Relaxed structures: amorphous Y49Hf28Ta23 oxide

A learned potential made each cell by melting and quenching, and DFT then relaxed it at 0 K.

A cell of the glass, with its volume free (Hf10O67Ta8Y18), relaxed in r2SCAN+rVV10:
103
Lattice="11.1633 0 0 0 11.1633 0 0 0 11.1633" pbc="T T T"
Y 9.357 9.811 0.016
O 10.305 4.074 0.137
O 4.108 4.387 0.217
Y 6.828 1.228 0.595
Ta 6.063 4.185 0.56
Hf 3.266 0.008 0.652
Ta 3.453 6.32 0.691
O 7.885 3.207 0.815
O 2.442 7.829 0.775
O 5.137 7.152 1.125
Hf 6.07 8.939 1.219
Ta 0.286 4.802 1.425
O 7.58 10.347 1.381
O 10.114 0.637 1.52
O 10.854 6.652 1.646
Hf 0.744 8.476 1.641
O 0.99 2.982 1.718
O 5.532 2.834 1.826
O 4.539 9.976 1.825
O 6.908 5.269 1.955
O 1.705 10.235 2.007
O 2.098 5.39 2.064
Y 3.325 3.396 2.242
O 9.904 9.049 2.173
O 3.08 1.243 2.28
O 4.323 5.553 2.626
O 7.193 7.843 2.592
Y 0.906 0.973 2.956
O 10.145 4.545 2.986
Hf 8.992 10.838 3.037
Y 9.217 7.012 3.145
O 7.738 1.249 3.207
Y 7.847 3.466 3.156
Ta 5.991 6.429 3.328
O 1.828 7.882 3.375
Y 3.231 9.588 3.556
O 4.57 7.778 3.911
O 7.651 5.583 4.187
Hf 2.833 6.294 4.192
O 10.554 11.121 4.223
O 3.104 4.15 4.387
O 0.836 2.594 4.608
O 5.938 2.73 4.64
O 0.907 5.644 4.682
O 7.925 10.137 4.733
Ta 11.011 4.119 4.781
O 5.191 5.476 4.962
O 9.619 7.965 5.046
O 2.092 10.86 5.004
O 9.122 3.437 5.068
O 4.803 10.237 5.096
O 6.763 7.649 5.233
Y 6.573 0.624 5.341
Ta 4.55 3.573 5.521
O 3.164 7.321 5.991
O 3.396 2.132 6.094
Hf 5.009 8.28 6.069
Ta 8.213 8.736 6.079
Y 0.213 10.538 6.19
Y 7.004 5.596 6.37
Hf 3.546 0.067 6.476
O 11.02 4.029 6.736
O 8.018 1.281 6.809
Hf 9.259 2.887 7.021
O 10.637 1.239 7.091
O 5.382 4.06 7.119
O 5.278 0.703 7.248
Y 1.463 2.48 7.229
O 6.682 9.311 7.293
O 9.441 9.774 7.267
O 8.38 7.166 7.358
O 3.983 9.472 7.498
O 5.382 6.839 7.609
O 8.096 4.312 7.712
O 1.975 0.365 7.788
O 0.901 9.102 7.982
O 2.575 4.274 8.222
O 1.119 6.497 8.194
Y 2.848 7.73 8.269
Hf 8.91 0.349 8.396
Y 10.339 7.615 8.44
Y 4.605 4.653 9.03
O 9.172 2.275 9.122
Y 5.38 10.624 9.07
O 0.615 2.985 9.202
Ta 0.862 4.886 9.19
O 10.197 5.497 9.159
Y 6.928 7.511 9.156
Hf 1.267 10.412 9.525
O 10.443 11.152 9.7
O 7.598 0.026 9.841
Y 8.496 4.218 9.884
O 3.743 6.521 9.937
O 8.866 8.154 9.952
O 6.176 3.106 10.149
O 3.112 9.886 10.079
O 6.66 5.586 10.269
O 6.024 8.977 10.419
O 4.915 0.654 10.908
O 1.626 0.796 10.884
Y 10.891 1.916 10.94
O 1.459 5.326 10.918
O 0.326 9.076 10.872

A cell of the glass, with its volume free (Hf10O64Ta8Y16), relaxed in r2SCAN+rVV10:
98
Lattice="10.9366 0 0 0 10.9366 0 0 0 10.9366" pbc="T T T"
Y 2.326 8.907 0.062
O 5.341 5.137 0.164
O 7.346 10.158 0.214
Y 6.939 6.869 0.347
Y 5.145 0.7 0.69
O 1.273 2.45 0.823
O 0.453 8.152 0.751
O 7.95 4.886 0.917
O 8.735 7.876 1.053
O 6.487 2.537 1.155
O 3.426 10.267 1.304
O 9.567 2.133 1.458
O 2.426 5.001 1.455
O 3.122 7.723 1.82
O 4.12 2.375 1.853
O 10.824 5.934 2.034
O 5.999 7.875 2.09
Ta 2.494 3.182 2.198
Y 0.229 0.715 2.319
O 9.911 9.863 2.297
Y 9.516 4.199 2.359
Y 7.607 9.609 2.437
Hf 10.298 7.783 2.476
O 5.692 10.657 2.533
Hf 4.335 9.148 2.773
Hf 2.601 6.252 3.057
O 2.118 1.408 3.243
O 0.757 3.607 3.227
Y 5.582 3.162 3.43
O 6.724 5.219 3.488
O 3.511 4.227 3.606
O 8.341 7.591 3.628
O 1.155 7.895 3.701
Ta 6.496 7.076 3.902
O 4.315 6.81 3.97
O 10.279 1.376 4.148
O 7.846 2.832 4.171
O 5.9 8.863 4.351
O 3.389 9.934 4.43
O 7.832 10.729 4.39
O 9.798 4.787 4.494
O 4.748 1.529 4.708
Hf 2.822 1.098 5.029
Ta 8.654 1.319 4.996
O 1.834 5.657 5.04
Ta 0.623 4.23 5.074
Hf 1.847 8.784 5.412
Y 7.876 4.761 5.554
Y 5.8 10.604 5.554
O 1.791 2.762 5.713
O 5.726 3.963 5.742
O 6.478 6.604 5.825
Y 4.153 5.637 5.938
O 1.653 10.726 6.063
O 0.093 8.675 6.42
O 7.087 1.321 6.462
O 3.089 7.737 6.498
O 9.581 1.069 6.698
O 10.897 4.308 6.881
O 4.292 1.027 7.139
O 8.749 6.281 7.114
Hf 5.564 2.754 7.305
O 6.054 9.187 7.343
O 7.917 3.452 7.378
O 3.746 3.947 7.522
Y 0.282 10.785 7.834
Hf 6.963 7.037 7.917
Hf 10.131 7.689 7.882
Y 1.623 3.355 7.967
O 4.979 6.259 7.958
Ta 8.335 1.645 8.19
O 1.782 1.303 8.448
Y 4.105 8.305 8.387
Y 9.382 4.638 8.716
O 8.369 8.41 8.667
Ta 3.502 0.558 8.824
O 6.565 1.116 8.817
O 10.339 2.324 8.775
O 2.491 9.817 8.868
O 10.859 6.251 8.98
O 8.86 10.891 8.953
O 5.703 3.645 9.118
O 0.006 9.035 9.107
Hf 6.875 9.948 9.191
Hf 4.109 5.107 9.45
O 7.495 5.66 9.366
O 6.081 7.989 9.619
O 2.263 4.463 9.686
O 4.832 10.253 9.675
O 8.314 2.795 9.926
O 3.106 7.012 9.914
O 3.859 1.779 10.109
Ta 10.511 2.291 10.76
Ta 6.808 3.808 10.8
O 10.486 4.215 10.77
Y 9.661 9.519 10.767
O 0.032 0.38 10.911
Y 1.001 5.9 10.881

A cell of the glass, with its volume free (Hf10O67Ta8Y18), relaxed in r2SCAN+rVV10:
103
Lattice="11.2133 0 0 0 11.2133 0 0 0 11.2133" pbc="T T T"
Hf 9.786 3.474 0.061
O 4.567 5.164 0.132
Hf 2.759 4.345 0.314
O 3.614 0.152 0.829
O 7.979 4.421 0.823
O 10.345 5.277 0.835
O 7.275 7.343 0.803
Y 5.117 7.155 0.917
Y 1.483 1.347 0.994
O 0.396 3.207 1.031
O 1.24 8.691 1.002
O 9.875 7.804 1.122
O 6.443 0.537 1.197
Ta 4.902 1.631 1.267
O 8.809 2.095 1.407
O 1.773 5.727 1.431
O 3.755 8.877 1.426
Hf 10.655 9.643 1.526
O 8.646 10.111 1.62
O 5.999 3.164 1.699
O 3.142 2.823 1.816
O 11.041 0.336 1.995
Y 8.7 6.174 1.955
Ta 7.764 3.199 2.592
O 4.075 6.546 2.712
Y 2.155 7.517 2.748
Y 0.452 4.417 2.792
Hf 3.935 10.401 2.772
O 2.247 0.334 3.063
O 4.701 1.09 3.169
Y 7.44 11.011 3.17
O 9.406 4.09 3.294
O 0.004 9.43 3.549
O 6.886 4.751 3.63
O 5.671 9.823 3.589
O 7.753 1.908 3.935
O 0.542 2.314 3.89
O 0.651 6.429 3.939
Hf 0.368 0.277 3.964
Y 2.915 2.313 4.123
O 8.815 6.763 4.08
O 2.969 9.126 4.189
O 2.265 4.449 4.254
Y 4.502 5.435 4.437
O 6.134 6.99 4.693
Y 9.947 8.382 4.961
O 8.104 9.824 5.023
O 9.966 0.498 5.108
Ta 7.614 5.753 5.138
Y 9.821 2.758 5.2
O 4.509 3.271 5.402
O 1.747 0.216 5.621
Y 6.144 8.958 5.615
Ta 1.224 5.643 5.711
Ta 2.723 9.87 5.914
O 3.086 6.232 5.975
O 10.937 6.893 6.147
O 0.361 3.992 6.184
O 8.534 4.404 6.237
O 6.013 5.174 6.372
O 4.413 10.333 6.365
O 7.783 7.078 6.704
Hf 8.79 10.95 6.754
O 8.775 1.828 6.948
O 10.192 9.498 6.895
O 2.03 8.673 7.135
Ta 4.882 3.73 7.214
O 6.983 10.147 7.464
O 5.204 7.874 7.574
O 1.3 5.89 7.711
O 3.244 3.031 7.875
O 6.241 2.779 7.984
Ta 6.54 6.436 8.008
Y 0.001 7.899 8.011
Hf 8.404 3.324 8.201
O 0.899 1.34 8.317
Y 3.158 6.899 8.402
Y 1.073 3.779 8.517
O 4.834 5.303 8.498
O 9.364 0.074 8.712
O 7.446 5.025 8.95
Hf 5.815 9.405 8.968
O 10.149 3.823 9.219
Y 3.217 1.264 9.257
O 7.056 7.665 9.364
O 4.144 10.473 9.408
Ta 11.076 0.282 9.465
O 9.9 7.402 9.68
O 1.691 8.143 9.671
O 1.871 5.319 10.024
O 8.03 2.526 10.059
O 4.367 8.053 10.175
O 7.201 9.952 10.318
O 2.144 2.698 10.413
O 1.588 10.999 10.376
O 4.812 2.249 10.63
Y 6.276 3.939 10.623
O 10.557 1.499 10.71
O 10.175 10 10.72
Hf 8.516 8.393 10.767
Hf 2.883 9.382 10.804
Y 8.323 0.472 11.069
Y 0.412 6.798 11.088

A cell of the glass, with its volume free (Hf10O67Ta8Y18), relaxed in r2SCAN+rVV10:
103
Lattice="10.9756 0 0 0 10.9756 0 0 0 10.9756" pbc="T T T"
Y 6.281 4.186 0.024
O 2.223 8.408 0.302
O 2.225 1.782 0.371
Y 7.251 8.572 0.394
Ta 10.016 6.028 0.621
O 4.902 8.557 0.704
Hf 3.611 6.951 1.164
Y 0.247 9.233 1.211
O 5.31 5.89 1.328
Ta 3.916 1.552 1.381
O 5.828 2.137 1.382
O 8.283 6.67 1.407
O 6.537 10.516 1.498
O 10.272 4.522 1.644
Y 10.736 2.422 1.662
O 9.082 9.198 1.718
O 3.268 10.589 1.726
O 3.462 3.358 1.92
O 2.352 5.67 1.921
O 10.923 7.079 2.024
O 7.171 4.43 2.091
O 0.048 0.314 2.239
O 8.689 2.036 2.248
Hf 4.933 9.518 2.613
Ta 6.573 6.108 2.815
O 6.465 8.067 2.788
O 3.645 7.978 2.944
Y 8.546 10.928 2.887
Hf 7.062 2.768 3.202
O 1.127 9.15 3.248
Hf 1.702 0.081 3.417
O 3.622 1.249 3.434
Y 9.294 7.693 3.408
O 1.195 2.352 3.624
Y 1.719 7.002 3.722
O 6.688 0.928 3.811
Hf 3.02 3.342 3.906
O 5.094 3.103 4.287
O 5.414 5.983 4.276
O 7.945 6.26 4.296
O 8.138 9.336 4.447
O 5.066 9.995 4.529
O 10.646 6.578 4.839
O 9.593 0.634 4.949
O 7.719 3.543 4.897
O 2.593 5.079 4.868
Hf 5.227 1.109 5.192
Y 6.237 8.058 5.289
O 1.607 0.053 5.355
Y 9.305 4.794 5.694
O 1.872 7.949 5.788
Y 0.316 1.85 5.932
O 2.803 2.759 6.029
Y 5.913 4.557 6.016
Ta 8.657 10.376 6.08
O 0.468 4.206 6.227
O 6.902 0.471 6.294
O 9.917 8.995 6.518
Hf 0.18 7.389 6.643
O 5.567 2.563 6.835
Ta 2.312 4.519 6.774
O 4.666 8.603 6.834
O 4.236 0.264 6.864
O 7.329 9.082 6.935
Y 2.538 9.689 6.944
O 6.554 6.602 7.057
O 9.657 2.911 7.18
O 4.072 5.151 7.254
O 9.614 6.122 7.483
O 7.566 4.382 7.629
Hf 5.806 10.112 7.664
O 8.989 0.221 7.793
Y 7.682 2.138 7.788
O 0.723 0.968 7.88
O 1.387 6.031 7.851
Y 4.052 2.085 8.325
O 0.667 8.6 8.262
Y 4.666 6.971 8.428
Ta 7.824 6.16 8.527
O 2.072 3.445 8.554
Y 10.685 4.219 8.679
O 6.069 0.828 8.892
O 3.056 8.458 8.881
Y 9.671 9.461 8.975
O 2.802 0.204 9.237
O 8.157 7.877 9.333
O 5.485 9.19 9.413
Hf 1.455 7.282 9.638
Ta 1.078 1.09 9.671
O 6.275 5.956 9.663
O 8.957 5.237 9.99
O 7.519 2.433 10.242
O 4.438 3.272 10.217
O 3.269 6.177 10.196
O 0.028 2.601 10.311
O 0.649 5.455 10.417
Hf 3.714 9.664 10.4
O 8.014 10.522 10.376
O 0.132 10.638 10.355
O 10.591 7.777 10.516
Ta 6.68 0.812 10.776
O 4.696 0.5 10.876
Y 2.507 4.18 10.909

A cell of the glass, with its volume free (Hf9O66Ta9Y17), relaxed in r2SCAN+rVV10:
101
Lattice="10.9922 0 0 0 10.9922 0 0 0 10.9922" pbc="T T T"
Y 4.802 7.639 0.117
O 4.006 3.627 0.206
O 1.117 3.486 0.453
Y 5.332 0.19 0.635
O 7.529 10.637 0.702
Ta 2.511 4.649 0.797
Hf 9.293 3.833 0.968
O 7.396 5.101 1.066
O 9.827 5.71 1.224
O 6.841 7.84 1.194
O 7.977 2.416 1.346
Y 5.957 3.424 1.282
O 1.903 6.496 1.4
O 9.442 8.423 1.354
O 3.879 9.538 1.421
O 0.94 9.055 1.516
Ta 2.214 10.63 1.456
O 3.16 1.205 1.854
Hf 0.029 7.106 1.952
Ta 7.852 9.291 2.066
O 4.717 6.645 2.205
O 0.624 0.549 2.279
O 5.697 1.53 2.345
O 10.335 3.263 2.585
O 2.772 4.241 2.619
Hf 6.702 6.298 2.869
Y 1.457 2.446 2.986
Y 3.091 7.974 3.068
O 9.212 10.413 3.113
O 6.493 10.232 3.162
Y 7.725 1.222 3.278
O 5.803 4.277 3.279
O 2.373 10.114 3.501
O 7.767 7.934 3.559
Hf 0.19 10.043 3.596
O 0.115 5.62 3.662
O 8.306 5.036 3.781
O 0.411 8.072 3.777
Y 4.411 0.647 3.953
Ta 10.018 4.211 4.34
O 3.017 2.165 4.603
Y 3.852 4.778 4.558
O 4.6 8.607 4.713
O 8.594 2.796 4.789
O 6.169 6.149 4.833
O 6.22 2.152 4.895
O 0.266 2.687 4.919
O 2.799 6.74 4.886
Ta 6.836 4.062 5.005
Y 6.835 9.17 5.161
O 0.208 10.848 5.443
O 7.975 0.133 5.593
Y 0.626 6.712 5.691
O 5.332 10.802 5.767
O 5.296 4.216 6.113
Y 9.694 1.366 6.23
O 10.275 4.909 6.16
O 2.456 4.389 6.273
Ta 3.666 8.142 6.268
O 1.874 8.72 6.265
Y 1.923 2.285 6.506
O 7.793 4.638 6.579
O 10.271 8.293 6.564
Hf 6.463 1.08 6.686
Ta 0.256 9.743 7.125
O 6.729 8.201 7.158
O 4.201 6.597 7.276
O 4.838 1.883 7.642
Y 6.378 5.92 7.621
O 8.146 2.297 7.719
O 10.915 2.703 7.709
O 4.071 9.354 7.657
O 1.798 0.346 7.797
Hf 9.263 4.079 7.895
O 1.441 6.32 7.915
O 10 10.874 7.914
Hf 3.07 5.048 8.026
O 6.966 10.91 8.381
O 2.598 3.102 8.75
O 4.956 4.421 8.777
O 8.452 5.577 8.893
Ta 6.807 9.044 8.872
O 0.942 9.086 8.861
Hf 2.936 10.246 9.072
Ta 4.483 2.601 9.304
O 6.309 7.17 9.56
O 8.493 8.85 9.649
Y 0.595 1.962 9.694
Hf 1.49 7.244 9.672
Y 8.156 1.331 9.86
O 3.845 0.817 9.975
O 9.554 3.316 9.996
O 2.831 5.712 10.095
O 2.999 8.452 10.12
O 5.429 9.539 10.118
O 6.064 2.109 10.366
O 10.042 0.745 10.574
O 10.803 7.311 10.612
Y 10.471 9.664 10.647
Y 8.42 6.792 10.712
O 1.557 10.932 10.654

A cell of the glass, with its volume free (Hf10O64Ta8Y16), relaxed in r2SCAN+rVV10:
98
Lattice="10.8187 0 0 0 10.8187 0 0 0 10.8187" pbc="T T T"
O 3.766 1.551 0.168
O 7.098 10.744 0.31
Ta 5.721 1.52 0.45
Hf 9.023 2.999 0.506
Y 6.242 5.448 0.616
Y 0.28 8.245 0.634
O 4.122 9.216 0.618
O 9.048 9.06 0.707
O 2.388 4.425 0.839
O 5.502 3.259 1.205
Hf 6.1 9.08 1.279
O 8.067 4.422 1.602
Ta 8.865 10.726 1.648
Y 2.836 0.254 1.662
O 10.464 6.004 1.712
O 5.243 0.361 1.931
O 10.435 2.969 1.88
O 7.954 1.75 1.96
O 4.732 5.909 2.148
O 7.368 6.984 2.071
Hf 0.913 4.409 2.29
Y 3.306 7.554 2.462
O 10.467 0.081 2.586
O 2.113 2.496 2.618
Y 3.971 3.863 2.726
O 7.548 9.935 2.778
Ta 8.967 6.514 2.862
O 1.767 9.137 2.901
O 5.23 8.577 3.042
O 2.274 5.663 3.163
Hf 7.724 3.193 3.379
O 9.993 8.012 3.353
O 6.06 4.215 3.768
O 3.666 0.66 3.925
Y 0.503 1.75 3.977
O 8.822 5.065 4.056
Y 5.788 6.471 4.112
Y 5.879 10.591 4.064
O 0.628 4.156 4.312
O 9.345 2.543 4.433
Hf 0.488 9.036 4.5
O 6.777 1.745 4.58
O 7.799 7.401 4.625
O 3.682 7.126 4.751
O 3.596 3.97 4.96
Hf 2.294 5.424 5.275
O 10.449 10.739 5.293
O 1.208 7.361 5.508
Ta 3.291 0.503 5.715
Hf 9.853 4.234 5.721
O 4.554 9.67 5.827
O 2.017 9.791 5.767
Y 5.601 3.462 5.887
O 7.282 10.102 5.936
O 1.778 1.543 5.951
Y 8.635 1.207 6.068
O 5.699 5.669 6.053
O 7.861 3.658 6.247
Ta 8.07 8.387 6.156
Hf 3.127 8.146 6.471
O 9.86 8.392 6.554
O 4.624 1.473 6.71
O 0.837 4.821 6.702
O 10.266 2.625 6.862
O 3.046 6.229 7.171
O 9.23 5.305 7.429
O 7.127 7.58 7.506
Y 0.758 10.776 7.591
Y 0.305 6.828 7.765
Y 5.532 10.194 7.765
O 7.629 1.865 7.922
O 5.962 3.917 8.075
Y 5.354 6.173 8.053
O 1.682 8.545 8.096
O 9.535 0.218 8.176
Ta 7.88 3.968 8.228
O 4.412 8.298 8.227
O 3.201 10.622 8.229
Hf 0.582 3.497 8.343
O 2.692 3.897 8.745
O 1.304 1.715 8.792
Y 3.557 1.908 8.835
O 7.431 9.768 8.787
Ta 8.089 0.653 9.338
O 5.594 0.894 9.386
O 9.546 3.451 9.4
O 0.764 5.313 9.406
O 7.456 5.5 9.428
O 10.248 7.676 9.591
Y 8.138 7.779 9.57
Hf 2.966 9.002 9.679
O 4.469 5.559 9.996
Ta 2.598 5.326 10.065
O 7.312 2.462 10.301
O 2.295 7.232 10.692
O 6.302 7.69 10.712
O 9.423 0.953 10.798
O 1.6 9.939 10.808
